Relaxed structures: amorphous Ge40Sb10Si7Se43

A learned potential made each cell by melting and quenching, and set its density. DFT then relaxed only the atoms.

A cell of the glass (Ge32Sb8Se34Si6), relaxed in r2SCAN-D3:
80
Lattice="13.0624 0 0 0 13.0624 0 0 0 13.0624" pbc="T T T"
Ge 7.954 5.789 0.291
Sb 7.004 2.247 0.458
Ge 12.985 1.823 0.616
Se 6.84 11.547 0.67
Se 12.876 6.093 0.932
Ge 4.59 10.401 0.857
Ge 9.1 10.388 0.991
Se 6.17 7.895 1.076
Ge 10.651 1.063 1.247
Ge 1.675 7.479 1.172
Se 1.053 9.757 1.167
Ge 4.914 3.74 1.569
Se 9.499 6.657 2.041
Si 8.185 8.49 2.246
Se 9.815 3.023 2.494
Se 3.004 0.945 2.576
Ge 9.637 12.321 2.605
Sb 7.099 0.389 2.657
Si 5.14 6.932 2.96
Ge 2.693 3.575 3.148
Se 2.828 6.749 3.217
Se 6.187 4.969 3.261
Ge 4.103 10.517 3.299
Se 0.246 3.508 3.44
Ge 0.888 0.011 3.64
Sb 1.502 10.292 3.689
Ge 4.718 12.842 3.826
Ge 5.44 8.759 4.437
Se 7.8 9.053 4.435
Si 9.773 2.035 4.566
Se 10.656 12.975 4.687
Se 7.619 1.922 5.291
Sb 12.149 7.126 5.414
Ge 12.799 4.438 5.548
Ge 3.327 3.17 5.574
Ge 4.019 0.816 5.991
Se 1.847 12.702 6.069
Se 10.671 3.391 6.242
Ge 7.95 4.303 6.361
Se 5.143 4.499 6.501
Ge 2.802 6.702 6.471
Se 0.996 8.318 6.694
Se 4.901 8.272 6.712
Se 7.47 11.178 6.946
Ge 5.044 10.893 7.293
Sb 1.477 3.663 7.422
Se 12.268 10.913 7.63
Se 8.756 7.15 7.717
Ge 0.806 1.086 7.786
Si 11.047 7.24 7.8
Se 9.742 0.806 8.188
Ge 4.734 1.046 8.378
Ge 5.369 3.462 8.681
Ge 8.391 12.05 8.948
Ge 11.854 12.932 8.858
Se 11.907 5.498 9.019
Sb 7.967 3.553 9.125
Ge 11.468 9.241 9.107
Se 2.725 6.689 9.19
Se 2.557 0.703 9.503
Si 8.059 6.096 9.7
Se 5.091 10.687 9.807
Se 6.036 7.142 9.926
Ge 6.201 12.882 9.989
Ge 4.553 5.274 10.159
Si 0.547 6.496 10.198
Ge 2.638 11.227 10.257
Sb 9.618 10.347 10.705
Se 0.029 8.616 10.81
Ge 11.3 12.456 11.279
Se 9.35 6.664 11.51
Sb 4.928 1.165 11.913
Se 11.872 3.225 11.869
Ge 0.455 4.899 12.038
Se 9.503 0.813 12.156
Se 2.353 3.51 12.162
Se 3.146 7.322 12.434
Ge 4.125 5.084 12.582
Ge 3.251 12.113 12.624
Se 0.344 12.69 12.566

A cell of the glass (Ge32Sb8Se35Si5), relaxed in r2SCAN-D3:
80
Lattice="13.0755 0 0 0 13.0755 0 0 0 13.0755" pbc="T T T"
Sb 6.266 10.523 0.049
Ge 3.743 9.427 0.06
Ge 3.762 3.513 0.457
Ge 10.941 11.578 0.596
Ge 2.77 12.263 0.582
Se 7.5 0.69 0.932
Ge 11.262 7.486 0.926
Se 1.308 2.865 1.335
Sb 7.08 6.471 1.31
Si 5.311 0.743 1.494
Se 9.605 5.874 1.57
Ge 10.001 9.574 1.595
Sb 1.497 9.704 1.634
Ge 7.218 2.947 1.755
Ge 1.147 0.493 1.986
Sb 10.949 2.664 2.154
Ge 11.766 0.116 2.257
Sb 7.467 9.515 2.423
Se 1.935 5.942 2.649
Se 4.582 12.071 2.595
Se 4.904 2.735 2.707
Ge 12.898 7.335 3.545
Ge 1.979 3.582 3.634
Ge 8.755 2.6 3.661
Se 4.445 8.485 3.859
Se 10.823 9.612 3.888
Se 1.779 0.614 4.308
Ge 11.971 11.732 4.261
Sb 12.367 3.524 4.515
Si 2.921 6.881 4.531
Sb 1.486 11.08 4.508
Ge 7.829 11.164 4.694
Se 11.37 5.81 4.757
Ge 8.579 0.464 5.025
Se 8.266 4.278 5.176
Se 4.255 5.341 5.51
Se 1.205 7.824 5.628
Si 5.354 8.844 5.958
Se 5.654 11.154 5.972
Ge 10.776 13.004 6.05
Se 7.379 7.772 6.228
Ge 8.807 9.703 6.547
Ge 11.236 2.281 6.641
Ge 2.3 4.278 6.743
Ge 5.742 3.03 7.132
Se 11.021 8.885 7.079
Se 7.616 1.108 7.155
Se 3.407 1.989 7.18
Ge 8.934 3.34 7.416
Se 3.797 8.472 7.542
Se 0.911 11.295 7.875
Se 12.903 2.263 8.421
Ge 10.11 12.397 8.413
Ge 6.029 11.633 8.524
Se 11.129 5.494 8.567
Ge 11.809 10.62 8.603
Ge 5.308 5.595 8.787
Se 8.305 10.621 8.757
Se 2.849 5.153 9.077
Ge 4.993 9.397 9.473
Ge 3.312 2.689 9.637
Se 5.823 3.177 9.679
Ge 2.269 12.415 9.73
Si 11.611 3.61 9.773
Se 0.931 7.777 9.874
Si 12.304 6.369 10.309
Ge 11.001 0.43 10.501
Se 9.786 2.586 10.615
Ge 12.486 9.431 10.686
Se 3.048 10.167 10.746
Ge 5.372 7.268 10.811
Se 10.792 7.802 11.333
Se 12.878 4.505 11.473
Se 9.535 12.024 11.834
Se 0.818 12.779 11.757
Sb 7.514 8.145 12.09
Se 4.182 1.174 12.61
Se 3.73 7.086 12.581
Ge 13.037 10.721 12.728
Se 6.879 4.238 12.892

A cell of the glass (Ge32Sb8Se34Si6), relaxed in r2SCAN-D3:
80
Lattice="13.0624 0 0 0 13.0624 0 0 0 13.0624" pbc="T T T"
Ge 2.674 3.012 0.01
Se 10.014 12.869 0.926
Ge 8.112 1.487 1.307
Se 2.018 6.829 1.418
Ge 8.918 10.614 1.382
Se 11.187 7.462 1.496
Ge 5.528 5.792 1.645
Ge 0.137 9.294 1.623
Ge 1.402 12.533 1.949
Se 5.902 3.458 1.985
Se 7.447 7.039 2.187
Ge 6.557 11.152 2.173
Sb 9.834 3.428 2.29
Sb 1.53 2.631 2.368
Ge 12.211 5.497 2.615
Se 2.644 10.389 2.846
Se 3.366 0.863 2.943
Si 3.586 6.256 3.005
Sb 11.129 0.918 3.124
Ge 10.101 9.072 3.098
Se 12.034 10.49 3.379
Sb 7.029 0.37 3.472
Ge 5.032 10.038 3.988
Se 2.942 4.4 4.15
Se 9.334 12.688 4.467
Ge 7.199 6.722 4.6
Sb 8.446 4.095 4.754
Se 12.266 6.571 4.868
Sb 4.551 7.455 5.082
Ge 1.901 11.432 5.069
Ge 4.391 1.16 5.424
Se 7.399 10.099 5.482
Se 12.338 3.138 5.634
Ge 9.043 8.307 5.551
Se 4.348 11.723 5.836
Ge 0.99 4.907 5.936
Ge 10.736 4.905 5.982
Se 1.626 9.132 6.052
Se 2.134 1.762 6.586
Sb 9.138 2.138 6.871
Se 4.113 4.775 7.945
Ge 7.843 9.404 7.925
Se 8.886 11.676 8.054
Sb 6.705 1.553 8.178
Se 7.731 5.754 8.214
Si 1.17 9.443 8.22
Ge 9.719 4.342 8.34
Si 2.818 2.952 8.389
Se 12.03 8.836 8.407
Se 4.872 7.919 8.811
Ge 6.186 4.084 8.913
Ge 5.611 10.283 9.007
Se 1.661 11.525 9.074
Se 0.886 3.904 9.321
Ge 2.633 8.046 9.505
Se 11.414 0.212 9.803
Se 3.693 1.536 9.943
Si 9.367 12.343 10.166
Ge 1.529 6.003 10.416
Ge 8.032 1.253 10.511
Si 11.73 8.555 10.646
Ge 9.498 3.317 10.74
Se 9.495 8.356 10.973
Si 1.474 10.839 11.247
Ge 1.578 1.655 11.274
Ge 6.103 4.333 11.404
Se 12.443 6.51 11.385
Se 6.464 10.015 11.515
Se 2.774 9.056 11.704
Ge 8.841 10.527 11.832
Ge 12.2 0.857 12.038
Se 12.353 10.404 11.952
Se 8.296 4.858 12.133
Se 11.324 3.144 12.268
Se 4.991 6.347 12.325
Ge 6.631 0.826 12.472
Se 2.393 12.504 12.543
Ge 2.683 5.426 12.569
Ge 5.1 2.68 12.902
Ge 5.46 11.767 12.978

A cell of the glass (Ge32Sb8Se34Si5), relaxed in r2SCAN-D3:
79
Lattice="13.0154 0 0 0 13.0154 0 0 0 13.0154" pbc="T T T"
Ge 12.109 6.766 0.087
Se 2.651 7.88 0.133
Ge 6 0.502 0.599
Ge 10.061 5.598 0.647
Ge 2.308 11.803 0.847
Ge 9.87 0.081 0.897
Se 6.688 4.032 0.997
Ge 0.033 10.613 1.036
Ge 11.561 1.846 1.156
Se 6.485 7.132 1.398
Ge 0.642 8.205 1.415
Sb 9.451 9.459 1.497
Ge 4.617 5.299 1.614
Sb 6.529 9.746 1.819
Ge 9.976 3.524 2.004
Se 7.792 0.541 2.217
Ge 4.203 12.855 2.194
Se 1.124 4.838 2.357
Se 3.347 2.064 2.521
Ge 9.665 7.055 2.554
Sb 11.049 11.479 2.641
Ge 1.057 0.991 2.937
Ge 7.676 3.056 3.087
Ge 7.536 6.388 3.597
Se 3.525 9.444 3.75
Sb 1.027 7.069 3.822
Ge 0.285 3.319 3.996
Se 4.283 5.036 4.158
Ge 11.428 6.64 4.198
Se 10.99 4.182 4.254
Ge 3.887 11.751 4.417
Se 7.449 8.522 4.807
Se 12.944 9.908 4.849
Se 1.945 12.988 5.088
Ge 3.63 2.406 5.153
Se 5.788 1.369 5.409
Si 5.801 5.385 5.857
Si 4.056 8.997 5.994
Se 9.464 10.982 6.051
Se 0.9 4.147 6.221
Se 7.801 4.407 6.23
Se 11.882 1.045 6.349
Si 5.94 7.659 6.305
Si 11.212 9.535 6.274
Se 10.75 7.318 6.425
Se 4.81 11.144 6.527
Ge 1.314 10.529 6.995
Se 2.317 8.243 7.221
Ge 6.479 2.621 7.469
Si 12.473 2.946 7.525
Se 4.59 4.437 7.61
Sb 10.565 12.466 7.963
Se 10.584 4.047 8.186
Se 12.029 10.21 8.358
Se 2.535 1.025 8.46
Se 6.466 7.89 8.5
Ge 6.407 5.478 9.297
Ge 0.762 2.296 9.434
Se 5.594 0.21 10.078
Se 2.791 10.476 10.142
Ge 3.266 12.764 10.315
Se 12.251 0.73 10.414
Ge 10.734 4.63 10.526
Se 9.289 8.122 10.593
Se 4.491 6.028 10.833
Se 12.892 6.035 10.826
Se 8.518 2.203 11.344
Sb 9.112 12.663 11.382
Ge 8.66 5.868 11.498
Sb 1.039 3.789 11.688
Ge 11.501 2.603 11.823
Se 12.275 10.492 11.769
Ge 6.6 11.936 11.854
Ge 6.08 2.484 12.007
Sb 5.975 9.402 11.994
Ge 3.989 4.129 12.101
Ge 10.808 8.689 12.27
Se 2.441 0.686 12.351
Ge 3.412 10.042 12.462

A cell of the glass (Ge32Sb8Se35Si6), relaxed in r2SCAN-D3:
81
Lattice="13.122 0 0 0 13.122 0 0 0 13.122" pbc="T T T"
Sb 6.027 2.844 0.115
Se 7.396 9.166 0.106
Ge 9.922 9.5 0.292
Ge 9.742 5.045 0.625
Ge 12.356 2.481 0.779
Ge 11.305 11.762 0.804
Ge 4.811 6.588 0.981
Se 2.675 5.626 1.334
Se 5.258 12.188 1.402
Si 6.155 10.148 1.811
Ge 12.691 7.621 1.93
Se 4.26 8.831 1.877
Se 9.376 3.037 1.995
Sb 9.939 7.466 2.068
Se 12.894 10.27 2.077
Se 3.962 2.625 2.591
Se 6.34 5.649 2.724
Se 9.791 12.804 2.719
Se 13.001 3.831 2.837
Ge 9.604 10.285 3.223
Si 10.994 3.214 3.616
Ge 5.613 1.014 3.817
Se 7.181 9.968 3.819
Si 4.744 4.304 3.886
Se 1.544 0.396 4.073
Ge 5.221 7.598 4.353
Ge 10.941 0.965 4.538
Se 13.099 7.549 4.456
Se 3.343 5.88 4.662
Ge 13.064 10.119 4.658
Se 9.98 4.718 5.06
Ge 10.65 7.7 5.068
Se 3.775 10.226 5.371
Sb 3.631 12.948 5.45
Se 10.602 10.266 5.467
Se 5.395 2.956 5.661
Ge 12.995 13.018 5.808
Se 7.262 12.775 6.005
Ge 8.947 1.301 6.123
Se 7.156 7.041 6.381
Se 0.251 4.417 6.774
Si 11.216 5.033 7.017
Ge 13.062 2.048 7.23
Ge 7.426 3.265 7.219
Ge 7.569 9.398 7.22
Ge 4.993 9.797 7.423
Se 10.946 7.211 7.482
Se 9.908 0.236 8.098
Sb 3.702 5.6 8.138
Se 1.312 9.039 8.133
Ge 6.459 5.577 8.159
Ge 1.859 11.978 8.479
Ge 7.276 12.77 8.522
Ge 3.534 8.25 8.676
Se 4.452 11.865 8.683
Se 1.84 1.722 8.77
Si 11.245 1.975 8.821
Se 10.167 3.993 8.818
Se 6.54 1.962 9.005
Ge 8.19 8.672 9.645
Se 11.679 10.647 10.171
Ge 0.176 8.907 10.277
Ge 7.371 6.395 10.405
Se 11.761 7.092 10.749
Si 0.931 1.07 10.818
Ge 3.674 5.231 10.776
Se 11.766 1.182 10.886
Ge 10.244 8.912 10.963
Se 1.673 12.059 11.023
Ge 3.975 8.83 11.055
Ge 7.144 10.428 11.082
Ge 4.8 11.196 11.061
Sb 4.084 2.684 11.181
Sb 8.177 4.156 11.724
Ge 5.301 6.799 11.657
Se 8.331 12.407 11.814
Sb 1.488 5.864 12.145
Ge 6.067 0.066 12.363
Sb 1.719 8.724 12.386
Se 11.716 4.376 12.544
Se 1.712 2.235 12.622

A cell of the glass (Ge32Sb8Se34Si6), relaxed in r2SCAN-D3:
80
Lattice="13.0624 0 0 0 13.0624 0 0 0 13.0624" pbc="T T T"
Ge 4.208 7.027 0.121
Ge 1.385 2.377 0.417
Se 7.069 10.103 0.549
Se 3.586 11.061 0.459
Se 0.482 8.833 0.694
Ge 5.402 3.239 0.763
Sb 7.878 2.19 1.009
Sb 11.058 4.621 0.976
Ge 8.525 8.098 0.982
Se 1.611 4.867 1.073
Se 11.943 2.143 1.283
Se 9.694 12.046 1.561
Ge 7.312 6.143 1.8
Ge 3.608 3.927 2.53
Se 3.945 7.607 2.559
Se 10.24 8.475 2.605
Se 2.451 1.749 2.701
Sb 8.826 4.19 2.808
Ge 3.317 10.114 2.92
Se 5.562 11.301 3.203
Si 9.739 10.612 3.252
Se 0.298 12.337 3.424
Ge 12.79 1.823 3.65
Si 6.01 6.994 3.608
Se 0.396 7.887 3.914
Se 6.271 1.473 4.229
Ge 7.634 10.632 4.608
Ge 11.624 11.258 4.828
Ge 10.35 1.425 4.917
Sb 5.273 4.892 4.954
Ge 4.769 12.79 4.972
Se 11.042 5.379 5.114
Ge 2.149 12.66 5.122
Se 6.883 8.361 5.223
Se 1.624 4.949 5.646
Si 12.936 6.496 5.626
Ge 0.169 9.528 5.649
Ge 7.936 1.086 5.889
Se 2.288 10.469 6.169
Ge 11.245 3.3 6.322
Ge 3.511 6.655 6.333
Se 7.502 5.105 6.423
Se 11.318 12.863 6.55
Ge 7.957 11.802 6.85
Ge 1.832 1.281 7.021
Se 4.074 2.22 7.126
Ge 0.488 3.347 7.144
Sb 5.349 11.361 7.16
Se 12.789 7.954 7.391
Ge 7.784 3.007 7.564
Ge 10.005 3.611 8.399
Se 8.985 9.063 8.456
Ge 4.358 0.316 8.566
Se 3.967 6.565 8.731
Ge 7.762 6.705 8.672
Se 10.18 5.901 8.899
Se 2.025 0.081 9.085
Sb 0.417 4.844 9.342
Se 6.543 3.279 9.696
Sb 3.215 4.505 10.107
Se 5.583 9.841 10.35
Ge 5.71 1.159 10.485
Sb 10.472 2.079 10.493
Se 1.983 9.446 10.573
Si 9.378 9.536 10.583
Se 11.365 10.549 10.776
Se 12.892 2.902 10.917
Se 7.75 12.937 11.006
Ge 7.834 5.52 11.117
Si 7.47 10.696 11.318
Ge 0.256 7.779 11.469
Se 9.497 7.539 11.909
Ge 2.166 6.147 12.091
Se 4.315 1.651 12.33
Ge 9.218 3.708 12.269
Ge 11.168 12.432 12.388
Ge 4.923 9.277 12.56
Si 1.511 10.409 12.553
Se 0.586 12.484 12.678
Ge 6.034 5.444 12.914
